Relaxed structures: P63/mmc AuSn(10-11) on Fd-3m LaMg2(100)

4 cells of AuSn(10-11) on 3 of LaMg2(100), with [1-210] along [001]; the film is strained by +1.0% and −2.4% in the plane and +1.1% along its normal. The learned potential PET-MAD placed the film on the substrate, for up to three pairs of terminations. DFT then relaxed up to 6 Å on each side of the interface, with the rest of the substrate held and the rest of the film rigid, and the same atoms of each slab alone.

The interface (32 Au, 18 La, 36 Mg and 32 Sn atoms), relaxed in r2SCAN+rVV10:
118
Lattice="6.1934 6.1934 0 -12.3869 6.1934 0 0 0 38.4" pbc="T T F"
Mg -7.422 6.186 7.141
Mg -1.229 6.186 7.141
Mg 4.965 6.186 7.141
La -6.173 3.088 8.153
La 0.02 3.088 8.153
La -6.173 9.282 8.153
Mg -3.083 1.541 9.063
Mg -9.276 4.647 9.063
Mg -3.083 4.647 9.063
Mg 3.111 4.647 9.063
Mg -9.276 7.735 9.063
Mg -3.083 7.735 9.063
La -6.224 6.196 10.125
La -0.03 6.196 10.125
La 6.163 6.196 10.125
Mg -4.635 3.096 11.258
Mg -1.548 3.097 11.265
Mg 1.558 3.096 11.258
Mg -7.742 9.291 11.265
Mg -4.635 9.29 11.258
Mg -1.548 9.291 11.265
La -9.296 6.192 12.379
La -3.102 6.192 12.379
La 3.091 6.192 12.379
Mg 0 1.548 13.412
Mg -6.193 4.645 13.412
Mg 0 4.645 13.412
Mg -6.193 7.742 13.412
Mg 0 7.742 13.412
Mg -6.193 10.838 13.412
La -3.099 3.113 14.5
La 3.085 3.107 14.556
La -3.09 9.292 14.632
Mg -4.705 6.165 15.647
Mg -1.556 6.189 15.624
Mg 1.532 6.203 15.568
Mg 4.676 6.223 15.6
Mg -10.839 6.194 15.754
Mg -7.776 6.19 15.772
La -6.268 9.309 16.534
La 0.039 3.104 16.606
La -0.166 9.284 16.656
Mg -3.127 1.578 17.622
Mg -3.135 4.641 17.767
Mg 3.142 4.714 17.767
Mg -3.264 7.725 17.83
Mg -9.285 7.852 17.949
Mg -3.171 10.836 18.092
La 0.196 6.012 18.97
La -6.04 5.904 19.259
Au -4.839 2.842 19.381
La -12.284 6.271 19.405
Au 1.253 3.117 19.497
Sn -5.619 9.238 19.583
Mg -1.663 3.018 19.713
Au -2.743 6.249 20.043
Au 3.273 6.566 20.046
Mg -1.496 8.968 19.983
Mg -8.434 9.921 20.404
Sn -9.482 7.156 20.956
Au -3.546 10.529 21.035
Sn -3.733 4.158 21.675
Au -6.827 7.631 21.742
Au -0.855 4.24 21.881
Sn -4.076 7.896 21.931
Sn 1.82 4.99 21.975
Sn -0.274 7.185 21.969
Sn -7.208 4.893 22.124
Au -6.45 10.519 22.081
Sn -1.395 1.47 22.218
Au -11.294 6.527 22.947
Au -8.808 9.178 23.08
Au -2.397 6.098 23.438
Au -5.417 2.999 23.475
Sn -3.786 10.696 24.427
Sn 2.592 7.477 24.531
Sn -6.902 7.58 24.594
Sn -0.573 4.324 24.703
Au -7.16 4.722 24.842
Au 2.262 4.73 24.834
Au -4.045 7.87 24.79
Sn -7.299 11.093 24.867
Au -0.791 1.473 24.968
Sn -4.352 5.048 25.149
Sn -10.445 8.126 25.088
Sn -1.248 8.099 25.135
Au -2.54 3.214 26.386
Au -8.733 6.311 26.386
Au 0.557 6.311 26.386
Au -5.637 9.408 26.386
Sn -0.815 1.492 27.795
Sn -7.008 4.589 27.795
Sn 2.282 4.589 27.795
Sn -3.912 7.686 27.795
Au -4.179 4.854 27.981
Au -10.373 7.95 27.981
Au -1.082 7.95 27.981
Au -7.276 11.047 27.981
Sn -1.365 5.137 28.142
Sn -7.558 8.234 28.142
Sn 1.732 8.234 28.142
Sn -4.461 11.331 28.142
Au 0.353 3.421 29.568
Au -5.841 6.518 29.568
Au 3.45 6.518 29.568
Au -2.744 9.615 29.568
Sn -4.12 4.792 30.928
Sn -10.313 7.889 30.928
Sn -1.023 7.889 30.928
Sn -7.217 10.985 30.928
Au -1.449 5.222 30.972
Au -7.642 8.319 30.972
Au 1.648 8.319 30.972
Au -4.546 11.415 30.972
Sn -1.666 2.345 31.292
Sn -7.859 5.442 31.292
Sn 1.431 5.442 31.292
Sn -4.763 8.539 31.292

The strained slab of P63/mmc AuSn(10-11) alone (32 Au and 32 Sn atoms), relaxed in r2SCAN+rVV10:
64
Lattice="6.1934 6.1934 0 -12.3869 6.1934 0 0 0 24" pbc="T T F"
Au 0.973 2.688 6.675
Au -5.219 5.786 6.675
Au 4.07 5.784 6.675
Au -2.122 8.883 6.675
Sn -3.434 4.077 7.486
Sn -9.626 7.175 7.486
Sn -0.337 7.174 7.486
Sn -6.529 10.272 7.485
Au -0.752 4.466 7.898
Au -6.944 7.565 7.898
Au 2.345 7.563 7.898
Au -3.847 10.662 7.898
Sn -1.113 1.696 8.092
Sn -7.305 4.794 8.093
Sn 1.984 4.792 8.092
Sn -4.208 7.89 8.092
Au -5.497 3.041 9.346
Au -11.691 6.138 9.346
Au -2.4 6.138 9.346
Au -8.594 9.235 9.346
Sn -0.629 4.445 10.783
Sn -6.822 7.542 10.783
Sn 2.468 7.541 10.784
Sn -3.726 10.638 10.783
Au -0.905 1.606 10.967
Au -7.098 4.703 10.967
Au 2.192 4.703 10.967
Au -4.001 7.8 10.967
Sn -4.287 4.956 11.056
Sn -10.481 8.052 11.056
Sn -1.19 8.053 11.056
Sn -7.384 11.149 11.056
Au -2.556 3.253 12.494
Au -8.75 6.35 12.494
Au 0.541 6.35 12.494
Au -5.653 9.447 12.494
Sn -0.831 1.531 13.902
Sn -7.025 4.628 13.902
Sn 2.265 4.628 13.902
Sn -3.928 7.725 13.902
Au -4.195 4.893 14.088
Au -10.389 7.989 14.088
Au -1.099 7.989 14.088
Au -7.292 11.086 14.088
Sn -1.381 5.176 14.25
Sn -7.574 8.273 14.25
Sn 1.716 8.273 14.25
Sn -4.478 11.37 14.25
Au 0.337 3.461 15.675
Au -5.857 6.557 15.675
Au 3.433 6.557 15.675
Au -2.76 9.654 15.675
Sn -4.136 4.831 17.036
Sn -10.33 7.928 17.036
Sn -1.04 7.928 17.036
Sn -7.233 11.024 17.036
Au -1.465 5.261 17.079
Au -7.659 8.358 17.079
Au 1.631 8.358 17.079
Au -4.562 11.454 17.079
Sn -1.682 2.384 17.399
Sn -7.876 5.481 17.399
Sn 1.414 5.481 17.399
Sn -4.779 8.578 17.399

The interface (32 Au, 18 La, 36 Mg and 32 Sn atoms), relaxed in r2SCAN+rVV10:
118
Lattice="6.1934 6.1934 0 -12.3869 6.1934 0 0 0 38.4" pbc="T T F"
Mg -10.855 6.196 7.375
Mg -7.731 6.193 7.376
Mg -4.662 6.196 7.375
Mg -1.537 6.193 7.376
Mg 1.531 6.196 7.375
Mg 4.656 6.193 7.376
La -0.009 3.093 8.419
La -6.202 9.287 8.419
La -0.009 9.287 8.419
Mg -3.097 1.57 9.427
Mg -3.101 4.625 9.425
Mg 3.092 4.624 9.425
Mg -9.291 7.764 9.427
Mg -3.097 7.764 9.427
Mg -3.101 10.818 9.425
La -0.006 0.003 10.395
La -6.199 6.197 10.395
La -0.006 6.197 10.395
Mg -4.644 3.096 11.599
Mg -1.548 3.099 11.595
Mg 1.549 3.096 11.599
Mg -7.742 9.293 11.595
Mg -4.644 9.29 11.599
Mg -1.548 9.293 11.595
La -9.29 6.193 12.659
La -3.097 6.193 12.659
La 3.097 6.193 12.659
Mg 0 1.548 13.754
Mg -6.193 4.645 13.754
Mg 0 4.645 13.754
Mg -6.193 7.742 13.754
Mg 0 7.742 13.754
Mg -6.193 10.838 13.754
La 3.106 3.132 14.758
La -3.113 9.25 14.788
La -3.096 3.105 14.858
Mg 1.537 6.206 15.922
Mg 4.635 6.216 15.936
Mg -10.825 6.196 15.993
Mg -7.753 6.197 15.982
Mg -4.656 6.177 16
Mg -1.566 6.183 15.962
La -0.08 3.093 17.002
La -6.142 9.328 17.04
La -6.207 3.117 17.083
Mg 3.091 4.571 18.025
Mg -3.09 7.853 18.043
Mg -9.242 7.738 18.147
Mg 3.063 7.705 18.243
Mg -9.318 4.675 18.327
Mg -3.127 4.725 18.436
La 0.011 6.184 19.311
La -0.057 0.04 19.354
La -6.156 6.132 19.473
Au 1.495 3.053 19.671
Au -4.796 2.934 19.841
Au -7.654 9.343 19.755
Au -1.466 9.297 19.81
Sn -1.303 2.975 20.123
Au 2.977 5.873 20.318
Sn -4.874 9.156 20.256
Au -3.077 6.84 20.47
Sn -9.1 7.64 21.479
Au -4.408 11.439 21.688
Sn -4.077 4.637 21.92
Au -1.324 5.032 21.919
Sn -7.672 4.961 22.006
Sn 1.354 4.532 22.146
Sn -0.584 7.775 22.114
Sn -7.316 11.23 22.15
Au 0.595 1.703 22.171
Au -2.325 1.534 22.29
Au -5.503 7.163 22.381
Au -3.173 8.996 22.72
Sn -7.518 8.016 24.217
Sn 1.848 7.951 24.228
Sn -4.377 11.055 24.48
Sn -1.4 5.031 24.607
Sn -0.816 1.237 24.705
Au -4.263 4.59 24.693
Au -10.446 7.75 24.684
Sn -6.962 4.396 24.813
Sn -3.967 7.325 24.835
Au -1.225 7.886 24.807
Au -7.32 10.849 24.772
Sn 2.353 4.274 24.868
Au -2.469 3.013 26.171
Au -8.662 6.109 26.171
Au 0.628 6.109 26.171
Au -5.566 9.206 26.171
Sn -4.191 4.738 27.58
Sn -10.384 7.834 27.58
Sn -1.094 7.834 27.58
Sn -7.288 10.931 27.58
Au -0.83 1.373 27.765
Au -7.023 4.47 27.765
Au 2.267 4.47 27.765
Au -3.926 7.567 27.765
Sn -0.546 4.188 27.927
Sn -6.739 7.285 27.927
Sn 2.551 7.285 27.927
Sn -3.643 10.382 27.927
Au -5.358 2.809 29.352
Au -11.552 5.905 29.352
Au -2.262 5.905 29.352
Au -8.455 9.002 29.352
Sn -0.891 1.433 30.713
Sn -7.085 4.529 30.713
Sn 2.206 4.529 30.713
Sn -3.988 7.626 30.713
Au -0.461 4.104 30.756
Au -6.655 7.2 30.756
Au 2.635 7.2 30.756
Au -3.558 10.297 30.756
Sn -3.338 3.887 31.077
Sn -9.531 6.983 31.077
Sn -0.241 6.983 31.077
Sn -6.434 10.08 31.077

The interface (32 Au, 18 La, 36 Mg and 32 Sn atoms), relaxed in r2SCAN+rVV10:
118
Lattice="6.1934 6.1934 0 -12.3869 6.1934 0 0 0 38.4" pbc="T T F"
La -3.092 3.091 7.455
La -9.285 9.284 7.455
La -3.092 9.284 7.455
Mg -10.858 6.189 8.224
Mg -7.729 6.191 8.22
Mg -4.664 6.189 8.224
Mg -1.536 6.191 8.22
Mg 1.529 6.189 8.224
Mg 4.658 6.191 8.22
La 0 3.091 9.271
La -6.194 9.284 9.271
La 0 9.284 9.271
Mg -3.092 1.547 10.42
Mg -9.288 4.644 10.418
Mg -3.095 4.644 10.418
Mg 3.099 4.644 10.418
Mg -9.286 7.74 10.42
Mg -3.092 7.74 10.42
La -0.003 0.003 11.499
La -6.196 6.196 11.499
La -0.003 6.196 11.499
Mg -4.645 3.097 12.568
Mg -1.548 3.097 12.568
Mg 1.548 3.097 12.568
Mg -7.742 9.29 12.568
Mg -4.645 9.29 12.568
Mg -1.548 9.29 12.568
La -9.29 6.193 13.663
La -3.097 6.193 13.663
La 3.097 6.193 13.663
Mg -6.216 7.735 14.742
Mg -6.178 10.832 14.733
Mg 0.032 1.601 14.776
Mg -6.224 4.582 14.776
Mg 0.059 4.652 14.816
Mg 0.033 7.75 14.826
La -3.098 3.077 15.816
La -3.107 9.241 15.855
La -9.265 9.269 15.872
Mg -4.659 6.093 16.803
Mg -1.677 6.168 16.758
Mg -7.806 6.1 16.9
Mg -10.783 6.176 16.88
Mg 4.695 6.182 16.852
Mg 1.575 6.321 17.168
La -6.215 9.297 17.998
La 0.188 3.407 18.294
La -6.095 3.124 18.63
Mg -2.587 1.617 19.024
Au 0.138 0.405 19.056
Mg -3.35 7.582 19.144
Mg 3.291 4.428 19.247
Mg -2.937 4.53 19.225
Au -0.91 6.433 19.186
Mg -3.324 10.602 19.201
Sn -6.147 6.365 19.297
Mg -9.345 7.533 19.288
Au 1.631 6.364 20.03
Au -6.761 10.611 20.634
Au -4.682 8.855 21.143
Au -1.476 2.852 21.185
Au -4.374 5.575 21.212
Au -8.04 5.659 21.16
Sn 1.332 2.844 21.301
Sn -1.778 8.955 21.304
Sn -4.299 2.702 21.524
Sn -10.721 5.752 21.651
Sn 3.893 6.257 21.656
Sn -1.268 5.535 21.759
Sn -7.578 8.338 21.788
Au -6.297 4.28 22.948
Au -3.192 7.325 23.024
Au -0.151 1.136 23.12
Au 2.888 4.168 23.113
Sn -4.991 8.979 24.232
Sn -1.9 2.884 24.294
Sn -8.058 5.896 24.275
Sn 1.2 5.938 24.289
Au -4.647 2.505 24.369
Au -10.86 5.562 24.487
Au -1.591 5.668 24.594
Au -7.772 8.717 24.576
Sn -4.4 5.369 24.719
Sn -1.242 8.478 24.779
Sn 1.823 2.193 24.86
Sn 4.92 5.304 24.851
Au 0.028 4.005 26.087
Au -6.165 7.102 26.087
Au 3.125 7.102 26.087
Au -3.068 10.199 26.087
Sn -4.79 2.634 27.496
Sn -10.984 5.73 27.496
Sn -1.693 5.73 27.496
Sn -7.887 8.827 27.496
Au 1.668 2.366 27.682
Au -4.526 5.463 27.682
Au 4.764 5.463 27.682
Au -1.429 8.559 27.682
Sn -1.145 2.084 27.843
Sn -7.339 5.181 27.843
Sn 1.952 5.181 27.843
Sn -4.242 8.277 27.843
Au -2.861 3.801 29.269
Au -9.054 6.898 29.269
Au 0.236 6.898 29.269
Au -5.958 9.995 29.269
Sn 1.606 2.425 30.629
Sn -4.587 5.522 30.629
Sn 4.703 5.522 30.629
Sn -1.49 8.619 30.629
Au -1.06 2 30.673
Au -7.254 5.096 30.673
Au 2.036 5.096 30.673
Au -4.157 8.193 30.673
Sn -0.84 4.879 30.993
Sn -7.034 7.976 30.993
Sn 2.256 7.976 30.993
Sn -3.937 11.073 30.993
